Relaxed surfaces of LaSnBi (Cmcm)

Miller indices refer to the conventional cell with roughly a = 4.7 Å, b = 17.7 Å, c = 4.5 Å. A slab's termination, or an adsorbate's site, needn't be the most stable one. Unless it was free, the lattice is the bulk crystal's, which may come from another functional.

A (010) slab (2 Bi, 2 La and 2 Sn atoms), relaxed in r2SCAN with the first 3 atoms held:
6
Lattice="4.487 0 0 0 4.6658 0 0 0 22.0848" pbc="T T F"
Bi 3.365 0 6.485
Bi 1.122 2.333 6.836
La 1.122 0 9.227
Sn 3.365 2.333 10.096
Sn 1.122 2.333 12.119
La 3.365 0 12.563

A (010) slab with H added as an adsorbate (4 Bi, 1 H, 4 La and 4 Sn atoms), relaxed in r2SCAN with the first 6 atoms held:
13
Lattice="4.487 4.6658 0 -4.487 4.6658 0 0 0 22.0848" pbc="T T F"
Bi -1.122 4.666 6.485
Bi 3.365 4.666 6.485
Bi 1.122 2.333 6.836
Bi 1.122 6.999 6.836
La -3.365 4.666 9.227
La 1.122 4.666 9.227
Sn -1.121 2.333 10.118
Sn -1.122 6.999 10.119
Sn 1.122 2.492 12.049
Sn 1.122 6.841 12.048
La -1.375 4.667 12.747
La 3.619 4.667 12.747
H -3.364 4.663 13.971

A (010) slab with H added as an adsorbate (4 Bi, 1 H, 4 La and 4 Sn atoms), relaxed in r2SCAN with the first 6 atoms held:
13
Lattice="4.487 4.6658 0 -4.487 4.6658 0 0 0 22.0848" pbc="T T F"
La -1.122 4.666 6.963
La 3.365 4.666 6.963
Sn 1.122 2.333 7.405
Sn 1.122 6.999 7.405
Sn -1.122 2.333 9.399
Sn -1.122 6.999 9.399
La -3.365 4.665 10.382
La 1.121 4.665 10.382
H -1.122 4.566 11.436
Bi 1.081 2.319 12.886
Bi 1.163 6.985 12.886
Bi 3.365 4.879 13.223
Bi -1.122 5.043 13.351

A (010) slab with H added as an adsorbate (4 Bi, 1 H, 4 La and 4 Sn atoms), relaxed in r2SCAN with the first 6 atoms held:
13
Lattice="4.487 4.6658 0 -4.487 4.6658 0 0 0 22.0848" pbc="T T F"
Bi -1.122 4.666 6.485
Bi 3.365 4.666 6.485
Bi 1.122 2.333 6.836
Bi 1.122 6.999 6.836
La -3.365 4.666 9.227
La 1.122 4.666 9.227
Sn -1.122 2.346 10.118
Sn -1.122 6.985 10.108
Sn 1.128 2.327 12.061
Sn 1.116 6.993 12.061
La 3.365 4.665 12.617
La -1.122 4.651 12.863
H -1.122 4.506 14.982
